Relaxed structures from a DFT study of these cases:
- a 2-atom Sn cluster on Cu(111)
- a single Sn adatom on Cu(111)
- a 3-atom Sn cluster on Cu(111)
- a 4-atom Sn cluster on Cu(111)

They can include metastable forms and reference structures, such as a clean host or a free molecule. Learned potentials proposed many of the starting structures, and made any amorphous part.

A slab (Cu64Sn), relaxed in r2SCAN+rVV10 with the first 32 atoms held:
65
Lattice="10.0709 0 0 5.0354 8.7217 0 0 0 24.7" pbc="T T F"
Cu 1.259 0.727 2
Cu 3.777 0.727 2
Cu 6.294 0.727 2
Cu 8.812 0.727 2
Cu 2.518 2.907 2
Cu 5.035 2.907 2
Cu 7.553 2.907 2
Cu 10.071 2.907 2
Cu 3.777 5.088 2
Cu 6.294 5.088 2
Cu 8.812 5.088 2
Cu 11.33 5.088 2
Cu 5.035 7.268 2
Cu 7.553 7.268 2
Cu 10.071 7.268 2
Cu 12.589 7.268 2
Cu 2.518 1.454 4.056
Cu 5.035 1.454 4.056
Cu 7.553 1.454 4.056
Cu 10.071 1.454 4.056
Cu 3.777 3.634 4.056
Cu 6.294 3.634 4.056
Cu 8.812 3.634 4.056
Cu 11.33 3.634 4.056
Cu 5.035 5.814 4.056
Cu 7.553 5.814 4.056
Cu 10.071 5.814 4.056
Cu 12.589 5.814 4.056
Cu 6.294 7.995 4.056
Cu 8.812 7.995 4.056
Cu 11.33 7.995 4.056
Cu 13.848 7.995 4.056
Cu 0.018 0.001 6.095
Cu 2.534 0.011 6.074
Cu 5.049 0.001 6.095
Cu 7.569 0.008 6.09
Cu 1.272 2.187 6.084
Cu 3.794 2.187 6.083
Cu 6.315 2.194 6.095
Cu 8.823 2.194 6.095
Cu 2.533 4.371 6.083
Cu 5.048 4.367 6.075
Cu 7.569 4.372 6.083
Cu 10.089 4.368 6.074
Cu 6.313 6.548 6.083
Cu 8.825 6.548 6.083
Cu 3.8 6.551 6.095
Cu 11.338 6.551 6.095
Cu 1.274 0.744 8.115
Cu 3.795 0.745 8.115
Cu 6.313 0.735 8.113
Cu 8.827 0.735 8.114
Cu 2.534 2.916 8.11
Cu 5.045 2.91 8.114
Cu 10.095 2.91 8.115
Cu 3.784 5.093 8.114
Cu 6.273 5.074 8.106
Cu 8.867 5.074 8.107
Cu 11.355 5.093 8.115
Cu 7.569 7.322 8.106
Cu 12.605 7.279 8.113
Cu 7.57 2.928 8.153
Cu 5.062 7.271 8.153
Cu 10.078 7.271 8.153
Sn 7.573 5.825 10.205

A slab (Cu64Sn), relaxed in r2SCAN+rVV10 with the first 32 atoms held:
65
Lattice="10.0709 0 0 5.0354 8.7217 0 0 0 24.7" pbc="T T F"
Cu 1.259 0.727 2
Cu 3.777 0.727 2
Cu 6.294 0.727 2
Cu 8.812 0.727 2
Cu 2.518 2.907 2
Cu 5.035 2.907 2
Cu 7.553 2.907 2
Cu 10.071 2.907 2
Cu 3.777 5.088 2
Cu 6.294 5.088 2
Cu 8.812 5.088 2
Cu 11.33 5.088 2
Cu 5.035 7.268 2
Cu 7.553 7.268 2
Cu 10.071 7.268 2
Cu 12.589 7.268 2
Cu 2.518 1.454 4.056
Cu 5.035 1.454 4.056
Cu 7.553 1.454 4.056
Cu 10.071 1.454 4.056
Cu 3.777 3.634 4.056
Cu 6.294 3.634 4.056
Cu 8.812 3.634 4.056
Cu 11.33 3.634 4.056
Cu 5.035 5.814 4.056
Cu 7.553 5.814 4.056
Cu 10.071 5.814 4.056
Cu 12.589 5.814 4.056
Cu 6.294 7.995 4.056
Cu 8.812 7.995 4.056
Cu 11.33 7.995 4.056
Cu 13.848 7.995 4.056
Cu 0.014 0.009 6.082
Cu 2.531 0.006 6.089
Cu 5.055 0.006 6.089
Cu 7.571 0.009 6.081
Cu 1.273 2.19 6.089
Cu 3.793 2.192 6.09
Cu 6.312 2.19 6.089
Cu 8.828 2.181 6.093
Cu 2.532 4.37 6.081
Cu 5.053 4.37 6.081
Cu 7.562 4.373 6.093
Cu 10.094 4.373 6.093
Cu 3.792 6.549 6.078
Cu 6.31 6.548 6.082
Cu 8.828 6.548 6.088
Cu 11.345 6.548 6.081
Cu 1.28 0.742 8.116
Cu 3.793 0.735 8.115
Cu 6.307 0.741 8.116
Cu 8.829 0.726 8.147
Cu 2.531 2.909 8.116
Cu 5.056 2.909 8.116
Cu 7.572 2.917 8.113
Cu 10.086 2.917 8.113
Cu 3.793 5.053 8.108
Cu 6.302 5.101 8.148
Cu 8.829 5.095 8.113
Cu 11.355 5.101 8.147
Cu 5.089 7.298 8.11
Cu 7.577 7.277 8.115
Cu 10.08 7.277 8.116
Cu 12.569 7.298 8.11
Sn 3.793 6.544 10.212

A slab (Cu64Sn), relaxed in RPBE with the first 32 atoms held:
65
Lattice="10.3891 0 0 5.1946 8.9972 0 0 0 25.4805" pbc="T T F"
Cu 1.299 0.75 2.063
Cu 3.896 0.75 2.063
Cu 6.493 0.75 2.063
Cu 9.091 0.75 2.063
Cu 2.598 2.999 2.063
Cu 5.194 2.999 2.063
Cu 7.792 2.999 2.063
Cu 10.389 2.999 2.063
Cu 3.896 5.249 2.063
Cu 6.493 5.249 2.063
Cu 9.091 5.249 2.063
Cu 11.688 5.249 2.063
Cu 5.194 7.498 2.063
Cu 7.792 7.498 2.063
Cu 10.389 7.498 2.063
Cu 12.987 7.498 2.063
Cu 2.598 1.5 4.184
Cu 5.194 1.5 4.184
Cu 7.792 1.5 4.184
Cu 10.389 1.5 4.184
Cu 3.896 3.749 4.184
Cu 6.493 3.749 4.184
Cu 9.091 3.749 4.184
Cu 11.688 3.749 4.184
Cu 5.194 5.998 4.184
Cu 7.792 5.998 4.184
Cu 10.389 5.998 4.184
Cu 12.987 5.998 4.184
Cu 6.493 8.248 4.184
Cu 9.091 8.248 4.184
Cu 11.688 8.248 4.184
Cu 14.286 8.248 4.184
Cu 3.889 2.244 6.269
Cu 11.677 2.244 6.268
Cu 6.49 2.251 6.282
Cu 9.075 2.251 6.282
Cu 5.188 4.495 6.265
Cu 7.783 4.499 6.271
Cu 10.378 4.495 6.265
Cu 12.977 4.497 6.269
Cu 3.896 6.746 6.282
Cu 6.489 6.741 6.271
Cu 9.077 6.741 6.271
Cu 11.67 6.745 6.282
Cu 5.188 8.984 6.282
Cu 7.783 8.99 6.265
Cu 10.377 8.984 6.282
Cu 12.977 8.993 6.276
Cu 6.486 0.744 8.36
Cu 9.079 0.744 8.36
Cu 1.288 0.754 8.361
Cu 3.888 0.754 8.362
Cu 2.588 2.994 8.357
Cu 5.178 2.989 8.362
Cu 7.783 3.009 8.404
Cu 10.387 2.989 8.362
Cu 3.878 5.24 8.362
Cu 6.449 5.223 8.37
Cu 9.117 5.224 8.371
Cu 11.687 5.24 8.362
Cu 5.198 7.487 8.404
Cu 7.783 7.534 8.371
Cu 10.368 7.486 8.404
Cu 12.977 7.495 8.36
Sn 7.78 5.992 10.528

A slab (Cu64Sn), relaxed in PBEsol with the first 32 atoms held:
65
Lattice="10.08 0 0 5.04 8.7295 0 0 0 24.7222" pbc="T T F"
Cu 1.26 0.728 2.002
Cu 3.78 0.728 2.002
Cu 6.3 0.728 2.002
Cu 8.82 0.728 2.002
Cu 2.52 2.91 2.002
Cu 5.04 2.91 2.002
Cu 7.56 2.91 2.002
Cu 10.08 2.91 2.002
Cu 3.78 5.093 2.002
Cu 6.3 5.093 2.002
Cu 8.82 5.093 2.002
Cu 11.34 5.093 2.002
Cu 5.04 7.275 2.002
Cu 7.56 7.275 2.002
Cu 10.08 7.275 2.002
Cu 12.6 7.275 2.002
Cu 2.52 1.455 4.06
Cu 5.04 1.455 4.06
Cu 7.56 1.455 4.06
Cu 10.08 1.455 4.06
Cu 3.78 3.637 4.06
Cu 6.3 3.637 4.06
Cu 8.82 3.637 4.06
Cu 11.34 3.637 4.06
Cu 5.04 5.819 4.06
Cu 7.56 5.819 4.06
Cu 10.08 5.819 4.06
Cu 12.6 5.819 4.06
Cu 6.3 8.002 4.06
Cu 8.82 8.002 4.06
Cu 11.34 8.002 4.06
Cu 13.861 8.002 4.06
Cu 0.018 0.001 6.1
Cu 2.536 0.011 6.079
Cu 5.054 0.001 6.1
Cu 7.576 0.008 6.095
Cu 1.274 2.189 6.089
Cu 3.797 2.189 6.088
Cu 6.321 2.196 6.1
Cu 8.831 2.196 6.1
Cu 2.535 4.375 6.088
Cu 5.053 4.371 6.08
Cu 7.576 4.376 6.088
Cu 10.098 4.372 6.079
Cu 3.803 6.557 6.1
Cu 6.318 6.554 6.088
Cu 8.833 6.554 6.088
Cu 11.349 6.557 6.1
Cu 1.275 0.745 8.121
Cu 3.798 0.745 8.121
Cu 6.318 0.735 8.12
Cu 8.835 0.735 8.12
Cu 2.537 2.918 8.116
Cu 5.049 2.912 8.12
Cu 10.104 2.913 8.121
Cu 3.788 5.097 8.12
Cu 6.278 5.079 8.113
Cu 8.875 5.078 8.113
Cu 11.365 5.098 8.121
Cu 7.576 7.328 8.112
Cu 12.617 7.285 8.12
Cu 7.577 2.93 8.159
Cu 5.067 7.277 8.159
Cu 10.087 7.278 8.159
Sn 7.579 5.83 10.213

A slab (Cu64Sn2), relaxed in r2SCAN+rVV10 with the first 32 atoms held:
66
Lattice="10.0709 0 0 5.0354 8.7217 0 0 0 24.7" pbc="T T F"
Cu 1.259 0.727 2
Cu 3.777 0.727 2
Cu 6.294 0.727 2
Cu 8.812 0.727 2
Cu 2.518 2.907 2
Cu 5.035 2.907 2
Cu 7.553 2.907 2
Cu 10.071 2.907 2
Cu 3.777 5.088 2
Cu 6.294 5.088 2
Cu 8.812 5.088 2
Cu 11.33 5.088 2
Cu 5.035 7.268 2
Cu 7.553 7.268 2
Cu 10.071 7.268 2
Cu 12.589 7.268 2
Cu 2.518 1.454 4.056
Cu 5.035 1.454 4.056
Cu 7.553 1.454 4.056
Cu 10.071 1.454 4.056
Cu 3.777 3.634 4.056
Cu 6.294 3.634 4.056
Cu 8.812 3.634 4.056
Cu 11.33 3.634 4.056
Cu 5.035 5.814 4.056
Cu 7.553 5.814 4.056
Cu 10.071 5.814 4.056
Cu 12.589 5.814 4.056
Cu 6.294 7.995 4.056
Cu 8.812 7.995 4.056
Cu 11.33 7.995 4.056
Cu 13.848 7.995 4.056
Cu 0 0 6.082
Cu 5.024 0.003 6.091
Cu 3.767 2.175 6.101
Cu 6.298 2.182 6.094
Cu 8.812 2.172 6.086
Cu 11.324 2.176 6.079
Cu 2.514 4.351 6.091
Cu 5.038 4.363 6.094
Cu 7.548 4.357 6.111
Cu 10.066 4.365 6.071
Cu 6.287 6.545 6.086
Cu 8.813 6.535 6.072
Cu 11.328 6.541 6.082
Cu 13.847 6.543 6.085
Cu 7.546 8.719 6.08
Cu 12.59 8.72 6.085
Cu 1.281 0.742 8.122
Cu 3.77 0.716 8.146
Cu 6.283 0.723 8.112
Cu 8.784 0.701 8.136
Cu 2.506 2.908 8.146
Cu 5.031 2.904 8.114
Cu 10.065 2.962 8.091
Cu 3.768 5.079 8.112
Cu 8.815 5.09 8.117
Cu 11.33 5.097 8.112
Cu 7.596 7.236 8.093
Cu 5 7.256 8.136
Cu 10.079 7.264 8.112
Cu 12.575 7.26 8.113
Cu 7.556 2.897 8.152
Cu 6.287 5.093 8.15
Sn 9.998 1.657 10.296
Sn 6.434 7.845 10.295

A slab (Cu64Sn2), relaxed in r2SCAN+rVV10 with the first 32 atoms held:
66
Lattice="10.0709 0 0 5.0354 8.7217 0 0 0 24.7" pbc="T T F"
Cu 1.259 0.727 2
Cu 3.777 0.727 2
Cu 6.294 0.727 2
Cu 8.812 0.727 2
Cu 2.518 2.907 2
Cu 5.035 2.907 2
Cu 7.553 2.907 2
Cu 10.071 2.907 2
Cu 3.777 5.088 2
Cu 6.294 5.088 2
Cu 8.812 5.088 2
Cu 11.33 5.088 2
Cu 5.035 7.268 2
Cu 7.553 7.268 2
Cu 10.071 7.268 2
Cu 12.589 7.268 2
Cu 2.518 1.454 4.056
Cu 5.035 1.454 4.056
Cu 7.553 1.454 4.056
Cu 10.071 1.454 4.056
Cu 3.777 3.634 4.056
Cu 6.294 3.634 4.056
Cu 8.812 3.634 4.056
Cu 11.33 3.634 4.056
Cu 5.035 5.814 4.056
Cu 7.553 5.814 4.056
Cu 10.071 5.814 4.056
Cu 12.589 5.814 4.056
Cu 6.294 7.995 4.056
Cu 8.812 7.995 4.056
Cu 11.33 7.995 4.056
Cu 13.848 7.995 4.056
Cu 7.552 0 6.073
Cu 1.262 2.182 6.094
Cu 3.777 2.186 6.08
Cu 6.29 2.174 6.09
Cu 8.807 2.179 6.089
Cu 2.523 4.359 6.08
Cu 5.026 4.356 6.11
Cu 7.557 4.367 6.094
Cu 10.068 4.364 6.083
Cu 6.302 6.542 6.094
Cu 8.817 6.544 6.081
Cu 11.328 6.542 6.083
Cu 13.841 6.541 6.09
Cu 7.555 8.718 6.083
Cu 10.071 8.72 6.083
Cu 15.103 8.718 6.089
Cu 1.25 0.727 8.116
Cu 6.331 0.735 8.135
Cu 8.823 0.734 8.114
Cu 3.736 0.753 8.096
Cu 2.514 2.905 8.116
Cu 7.556 2.913 8.113
Cu 10.066 2.899 8.116
Cu 11.331 5.039 8.096
Cu 6.293 5.087 8.114
Cu 8.816 5.085 8.139
Cu 5.043 7.268 8.114
Cu 7.554 7.273 8.14
Cu 10.051 7.254 8.133
Cu 12.616 7.297 8.131
Cu 5.037 2.898 8.151
Cu 3.769 5.095 8.153
Sn 4.908 0.162 10.301
Sn 11.428 6.354 10.3

A slab (Cu64Sn2), relaxed in RPBE with the first 32 atoms held:
66
Lattice="10.3891 0 0 5.1946 8.9972 0 0 0 25.4805" pbc="T T F"
Cu 1.299 0.75 2.063
Cu 3.896 0.75 2.063
Cu 6.493 0.75 2.063
Cu 9.091 0.75 2.063
Cu 2.598 2.999 2.063
Cu 5.194 2.999 2.063
Cu 7.792 2.999 2.063
Cu 10.389 2.999 2.063
Cu 3.896 5.249 2.063
Cu 6.493 5.249 2.063
Cu 9.091 5.249 2.063
Cu 11.688 5.249 2.063
Cu 5.194 7.498 2.063
Cu 7.792 7.498 2.063
Cu 10.389 7.498 2.063
Cu 12.987 7.498 2.063
Cu 2.598 1.5 4.184
Cu 5.194 1.5 4.184
Cu 7.792 1.5 4.184
Cu 10.389 1.5 4.184
Cu 3.896 3.749 4.184
Cu 6.493 3.749 4.184
Cu 9.091 3.749 4.184
Cu 11.688 3.749 4.184
Cu 5.194 5.998 4.184
Cu 7.792 5.998 4.184
Cu 10.389 5.998 4.184
Cu 12.987 5.998 4.184
Cu 6.493 8.248 4.184
Cu 9.091 8.248 4.184
Cu 11.688 8.248 4.184
Cu 14.286 8.248 4.184
Cu 0.003 0.002 6.274
Cu 5.184 0.004 6.278
Cu 7.798 0.001 6.275
Cu 3.886 2.244 6.288
Cu 9.093 2.24 6.275
Cu 11.681 2.242 6.271
Cu 6.498 2.252 6.28
Cu 2.595 4.488 6.277
Cu 5.199 4.502 6.28
Cu 7.787 4.495 6.295
Cu 10.384 4.501 6.26
Cu 9.09 6.743 6.26
Cu 11.687 6.748 6.266
Cu 3.9 6.753 6.275
Cu 6.487 6.754 6.275
Cu 7.782 8.995 6.271
Cu 3.89 0.738 8.396
Cu 6.482 0.747 8.36
Cu 9.065 0.726 8.399
Cu 1.324 0.765 8.388
Cu 2.585 3.001 8.395
Cu 5.191 2.997 8.362
Cu 7.796 2.991 8.398
Cu 10.384 3.054 8.35
Cu 3.889 5.24 8.36
Cu 6.488 5.255 8.397
Cu 9.095 5.251 8.359
Cu 11.688 5.259 8.357
Cu 5.162 7.487 8.399
Cu 7.835 7.465 8.35
Cu 10.398 7.493 8.358
Cu 12.974 7.491 8.36
Sn 10.341 1.697 10.606
Sn 6.641 8.109 10.606

A slab (Cu64Sn2), relaxed in PBEsol with the first 32 atoms held:
66
Lattice="10.08 0 0 5.04 8.7295 0 0 0 24.7222" pbc="T T F"
Cu 1.26 0.728 2.002
Cu 3.78 0.728 2.002
Cu 6.3 0.728 2.002
Cu 8.82 0.728 2.002
Cu 2.52 2.91 2.002
Cu 5.04 2.91 2.002
Cu 7.56 2.91 2.002
Cu 10.08 2.91 2.002
Cu 3.78 5.093 2.002
Cu 6.3 5.093 2.002
Cu 8.82 5.093 2.002
Cu 11.34 5.093 2.002
Cu 5.04 7.275 2.002
Cu 7.56 7.275 2.002
Cu 10.08 7.275 2.002
Cu 12.6 7.275 2.002
Cu 2.52 1.455 4.06
Cu 5.04 1.455 4.06
Cu 7.56 1.455 4.06
Cu 10.08 1.455 4.06
Cu 3.78 3.637 4.06
Cu 6.3 3.637 4.06
Cu 8.82 3.637 4.06
Cu 11.34 3.637 4.06
Cu 5.04 5.819 4.06
Cu 7.56 5.819 4.06
Cu 10.08 5.819 4.06
Cu 12.6 5.819 4.06
Cu 6.3 8.002 4.06
Cu 8.82 8.002 4.06
Cu 11.34 8.002 4.06
Cu 13.861 8.002 4.06
Cu 0.001 0.001 6.09
Cu 5.03 0.003 6.098
Cu 3.772 2.178 6.107
Cu 6.304 2.185 6.101
Cu 8.82 2.175 6.093
Cu 11.335 2.179 6.086
Cu 2.518 4.355 6.098
Cu 5.044 4.367 6.101
Cu 7.555 4.362 6.116
Cu 10.076 4.37 6.078
Cu 3.78 6.549 6.091
Cu 8.822 6.541 6.078
Cu 11.34 6.547 6.088
Cu 6.294 6.551 6.093
Cu 7.554 8.727 6.086
Cu 12.602 8.729 6.091
Cu 1.284 0.743 8.129
Cu 6.29 0.725 8.121
Cu 8.792 0.702 8.143
Cu 5.038 2.908 8.122
Cu 10.075 2.966 8.099
Cu 3.774 5.084 8.121
Cu 8.824 5.095 8.125
Cu 11.342 5.102 8.119
Cu 7.606 7.242 8.1
Cu 5.005 7.263 8.144
Cu 10.089 7.271 8.119
Cu 12.588 7.267 8.121
Cu 3.775 0.718 8.154
Cu 2.51 2.911 8.153
Cu 7.565 2.901 8.16
Cu 6.295 5.099 8.159
Sn 10.003 1.656 10.293
Sn 6.437 7.846 10.293

A slab (Cu64Sn3), relaxed in r2SCAN+rVV10 with the first 32 atoms held:
67
Lattice="10.0709 0 0 5.0354 8.7217 0 0 0 24.7" pbc="T T F"
Cu 1.259 0.727 2
Cu 3.777 0.727 2
Cu 6.294 0.727 2
Cu 8.812 0.727 2
Cu 2.518 2.907 2
Cu 5.035 2.907 2
Cu 7.553 2.907 2
Cu 10.071 2.907 2
Cu 3.777 5.088 2
Cu 6.294 5.088 2
Cu 8.812 5.088 2
Cu 11.33 5.088 2
Cu 5.035 7.268 2
Cu 7.553 7.268 2
Cu 10.071 7.268 2
Cu 12.589 7.268 2
Cu 2.518 1.454 4.056
Cu 5.035 1.454 4.056
Cu 7.553 1.454 4.056
Cu 10.071 1.454 4.056
Cu 3.777 3.634 4.056
Cu 6.294 3.634 4.056
Cu 8.812 3.634 4.056
Cu 11.33 3.634 4.056
Cu 5.035 5.814 4.056
Cu 7.553 5.814 4.056
Cu 10.071 5.814 4.056
Cu 12.589 5.814 4.056
Cu 6.294 7.995 4.056
Cu 8.812 7.995 4.056
Cu 11.33 7.995 4.056
Cu 13.848 7.995 4.056
Cu 3.773 2.178 6.107
Cu 6.295 2.189 6.07
Cu 8.818 2.178 6.106
Cu 11.331 2.187 6.103
Cu 5.043 4.357 6.071
Cu 7.547 4.358 6.069
Cu 10.079 4.369 6.09
Cu 12.583 4.369 6.09
Cu 6.295 6.547 6.107
Cu 8.823 6.544 6.089
Cu 11.331 6.542 6.09
Cu 13.839 6.544 6.091
Cu 7.56 8.719 6.103
Cu 10.075 8.712 6.09
Cu 12.587 8.713 6.09
Cu 15.102 8.719 6.103
Cu 1.26 0.727 8.121
Cu 6.295 0.788 8.084
Cu 5.042 2.911 8.12
Cu 7.549 2.911 8.118
Cu 10.067 2.909 8.15
Cu 3.828 5.058 8.086
Cu 6.295 5.082 8.118
Cu 8.762 5.059 8.083
Cu 3.781 0.731 8.152
Cu 8.81 0.732 8.151
Cu 2.524 2.908 8.151
Cu 11.332 5.064 8.161
Cu 5.038 7.263 8.152
Cu 7.553 7.263 8.15
Cu 10.051 7.281 8.16
Cu 12.611 7.283 8.161
Sn 9.799 5.659 10.349
Sn 12.862 5.667 10.35
Sn 11.327 8.313 10.35

A slab (Cu64Sn3), relaxed in r2SCAN+rVV10 with the first 32 atoms held:
67
Lattice="10.0709 0 0 5.0354 8.7217 0 0 0 24.7" pbc="T T F"
Cu 1.259 0.727 2
Cu 3.777 0.727 2
Cu 6.294 0.727 2
Cu 8.812 0.727 2
Cu 2.518 2.907 2
Cu 5.035 2.907 2
Cu 7.553 2.907 2
Cu 10.071 2.907 2
Cu 3.777 5.088 2
Cu 6.294 5.088 2
Cu 8.812 5.088 2
Cu 11.33 5.088 2
Cu 5.035 7.268 2
Cu 7.553 7.268 2
Cu 10.071 7.268 2
Cu 12.589 7.268 2
Cu 2.518 1.454 4.056
Cu 5.035 1.454 4.056
Cu 7.553 1.454 4.056
Cu 10.071 1.454 4.056
Cu 3.777 3.634 4.056
Cu 6.294 3.634 4.056
Cu 8.812 3.634 4.056
Cu 11.33 3.634 4.056
Cu 5.035 5.814 4.056
Cu 7.553 5.814 4.056
Cu 10.071 5.814 4.056
Cu 12.589 5.814 4.056
Cu 6.294 7.995 4.056
Cu 8.812 7.995 4.056
Cu 11.33 7.995 4.056
Cu 13.848 7.995 4.056
Cu 5.038 -0.001 6.089
Cu 7.552 -0.001 6.089
Cu 1.26 2.181 6.099
Cu 3.782 2.186 6.081
Cu 6.295 2.17 6.095
Cu 8.808 2.186 6.081
Cu 2.525 4.363 6.081
Cu 5.031 4.358 6.109
Cu 7.559 4.358 6.108
Cu 10.065 4.362 6.081
Cu 6.295 6.548 6.108
Cu 8.823 6.547 6.094
Cu 11.331 6.544 6.089
Cu 13.839 6.548 6.095
Cu 5.038 8.716 6.081
Cu 7.552 8.716 6.08
Cu 1.26 0.73 8.12
Cu 3.728 0.756 8.088
Cu 8.862 0.755 8.089
Cu 2.516 2.907 8.121
Cu 5.031 2.907 8.147
Cu 7.559 2.906 8.147
Cu 10.074 2.906 8.12
Cu 11.331 5.033 8.089
Cu 3.774 5.085 8.147
Cu 6.295 5.088 8.119
Cu 8.816 5.084 8.146
Cu 5.039 7.274 8.146
Cu 7.553 7.274 8.145
Cu 6.294 0.745 8.163
Cu 10.056 7.26 8.163
Cu 12.606 7.261 8.164
Sn 4.76 0.158 10.354
Sn 7.822 0.165 10.355
Sn 11.333 6.232 10.354

A slab (Cu64Sn3), relaxed in r2SCAN+rVV10 with the first 32 atoms held:
67
Lattice="10.0709 0 0 5.0354 8.7217 0 0 0 24.7" pbc="T T F"
Cu 1.259 0.727 2
Cu 3.777 0.727 2
Cu 6.294 0.727 2
Cu 8.812 0.727 2
Cu 2.518 2.907 2
Cu 5.035 2.907 2
Cu 7.553 2.907 2
Cu 10.071 2.907 2
Cu 3.777 5.088 2
Cu 6.294 5.088 2
Cu 8.812 5.088 2
Cu 11.33 5.088 2
Cu 5.035 7.268 2
Cu 7.553 7.268 2
Cu 10.071 7.268 2
Cu 12.589 7.268 2
Cu 2.518 1.454 4.056
Cu 5.035 1.454 4.056
Cu 7.553 1.454 4.056
Cu 10.071 1.454 4.056
Cu 3.777 3.634 4.056
Cu 6.294 3.634 4.056
Cu 8.812 3.634 4.056
Cu 11.33 3.634 4.056
Cu 5.035 5.814 4.056
Cu 7.553 5.814 4.056
Cu 10.071 5.814 4.056
Cu 12.589 5.814 4.056
Cu 6.294 7.995 4.056
Cu 8.812 7.995 4.056
Cu 11.33 7.995 4.056
Cu 13.848 7.995 4.056
Cu 0.014 0.007 6.074
Cu 2.529 0.009 6.082
Cu 5.047 0.009 6.085
Cu 7.571 0.004 6.082
Cu 1.273 2.185 6.082
Cu 3.788 2.186 6.078
Cu 6.305 2.188 6.096
Cu 8.834 2.186 6.094
Cu 2.532 4.365 6.086
Cu 5.048 4.364 6.097
Cu 7.571 4.37 6.085
Cu 10.088 4.358 6.1
Cu 3.789 6.554 6.081
Cu 6.311 6.556 6.094
Cu 8.819 6.556 6.1
Cu 11.352 6.553 6.092
Cu 1.273 0.735 8.11
Cu 3.837 0.724 8.113
Cu 6.313 0.736 8.11
Cu 8.79 0.75 8.114
Cu 5.059 2.92 8.14
Cu 7.569 2.925 8.118
Cu 2.546 2.959 8.114
Cu 3.795 5.098 8.11
Cu 6.319 5.091 8.118
Cu 8.829 5.097 8.118
Cu 11.343 5.104 8.118
Cu 5.045 7.236 8.112
Cu 10.092 7.27 8.118
Cu 12.603 7.275 8.138
Cu 10.093 2.914 8.164
Cu 7.57 7.283 8.164
Sn 2.619 1.512 10.255
Sn 14.994 8.655 10.261
Sn 1.284 0.677 12.583

A slab (Cu64Sn3), relaxed in r2SCAN+rVV10 with the first 32 atoms held:
67
Lattice="10.0709 0 0 5.0354 8.7217 0 0 0 24.7" pbc="T T F"
Cu 1.259 0.727 2
Cu 3.777 0.727 2
Cu 6.294 0.727 2
Cu 8.812 0.727 2
Cu 2.518 2.907 2
Cu 5.035 2.907 2
Cu 7.553 2.907 2
Cu 10.071 2.907 2
Cu 3.777 5.088 2
Cu 6.294 5.088 2
Cu 8.812 5.088 2
Cu 11.33 5.088 2
Cu 5.035 7.268 2
Cu 7.553 7.268 2
Cu 10.071 7.268 2
Cu 12.589 7.268 2
Cu 2.518 1.454 4.056
Cu 5.035 1.454 4.056
Cu 7.553 1.454 4.056
Cu 10.071 1.454 4.056
Cu 3.777 3.634 4.056
Cu 6.294 3.634 4.056
Cu 8.812 3.634 4.056
Cu 11.33 3.634 4.056
Cu 5.035 5.814 4.056
Cu 7.553 5.814 4.056
Cu 10.071 5.814 4.056
Cu 12.589 5.814 4.056
Cu 6.294 7.995 4.056
Cu 8.812 7.995 4.056
Cu 11.33 7.995 4.056
Cu 13.848 7.995 4.056
Cu 2.544 0.02 6.114
Cu 5.04 0.022 6.108
Cu 7.563 0.003 6.093
Cu 1.27 2.177 6.074
Cu 3.797 2.198 6.083
Cu 6.308 2.191 6.086
Cu 8.825 2.175 6.082
Cu 2.528 4.367 6.07
Cu 5.05 4.377 6.075
Cu 7.57 4.366 6.081
Cu 10.088 4.361 6.084
Cu 3.796 6.543 6.097
Cu 11.346 6.55 6.094
Cu 6.308 6.557 6.078
Cu 8.822 6.553 6.091
Cu 5.055 8.706 6.114
Cu 1.262 0.724 8.134
Cu 6.319 0.742 8.13
Cu 8.829 0.722 8.118
Cu 2.461 2.914 8.09
Cu 7.6 2.911 8.115
Cu 10.07 2.907 8.109
Cu 5.119 2.956 8.115
Cu 3.722 5.063 8.116
Cu 6.379 5.106 8.087
Cu 8.844 5.103 8.111
Cu 11.314 5.102 8.115
Cu 7.587 7.295 8.128
Cu 10.085 7.293 8.119
Cu 12.597 7.275 8.129
Cu 3.8 0.775 8.196
Cu 5.048 7.249 8.196
Sn 3.766 2.537 10.266
Sn 5.091 5.476 10.261
Sn 4.318 4.059 12.566

A slab (Cu64Sn3), relaxed in RPBE with the first 32 atoms held:
67
Lattice="10.3891 0 0 5.1946 8.9972 0 0 0 25.4805" pbc="T T F"
Cu 1.299 0.75 2.063
Cu 3.896 0.75 2.063
Cu 6.493 0.75 2.063
Cu 9.091 0.75 2.063
Cu 2.598 2.999 2.063
Cu 5.194 2.999 2.063
Cu 7.792 2.999 2.063
Cu 10.389 2.999 2.063
Cu 3.896 5.249 2.063
Cu 6.493 5.249 2.063
Cu 9.091 5.249 2.063
Cu 11.688 5.249 2.063
Cu 5.194 7.498 2.063
Cu 7.792 7.498 2.063
Cu 10.389 7.498 2.063
Cu 12.987 7.498 2.063
Cu 2.598 1.5 4.184
Cu 5.194 1.5 4.184
Cu 7.792 1.5 4.184
Cu 10.389 1.5 4.184
Cu 3.896 3.749 4.184
Cu 6.493 3.749 4.184
Cu 9.091 3.749 4.184
Cu 11.688 3.749 4.184
Cu 5.194 5.998 4.184
Cu 7.792 5.998 4.184
Cu 10.389 5.998 4.184
Cu 12.987 5.998 4.184
Cu 6.493 8.248 4.184
Cu 9.091 8.248 4.184
Cu 11.688 8.248 4.184
Cu 14.286 8.248 4.184
Cu 1.299 2.249 6.28
Cu 6.493 2.236 6.281
Cu 3.901 2.252 6.268
Cu 9.086 2.252 6.268
Cu 2.602 4.502 6.268
Cu 5.188 4.495 6.293
Cu 7.799 4.495 6.293
Cu 10.385 4.502 6.268
Cu 6.493 6.756 6.293
Cu 9.103 6.755 6.281
Cu 11.688 6.752 6.279
Cu 14.273 6.755 6.281
Cu 5.195 8.992 6.268
Cu 7.792 8.992 6.267
Cu 10.393 8.995 6.279
Cu 12.983 8.995 6.279
Cu 3.849 0.777 8.345
Cu 9.138 0.777 8.345
Cu 11.688 5.195 8.346
Cu 1.299 0.754 8.361
Cu 6.492 0.771 8.423
Cu 2.593 2.997 8.361
Cu 5.188 2.999 8.393
Cu 7.798 2.999 8.393
Cu 10.393 2.997 8.361
Cu 3.893 5.244 8.393
Cu 6.493 5.248 8.363
Cu 9.094 5.243 8.393
Cu 5.198 7.503 8.392
Cu 7.789 7.503 8.393
Cu 10.371 7.487 8.424
Cu 13.006 7.488 8.424
Sn 4.929 0.152 10.67
Sn 8.052 0.158 10.67
Sn 11.691 6.447 10.67
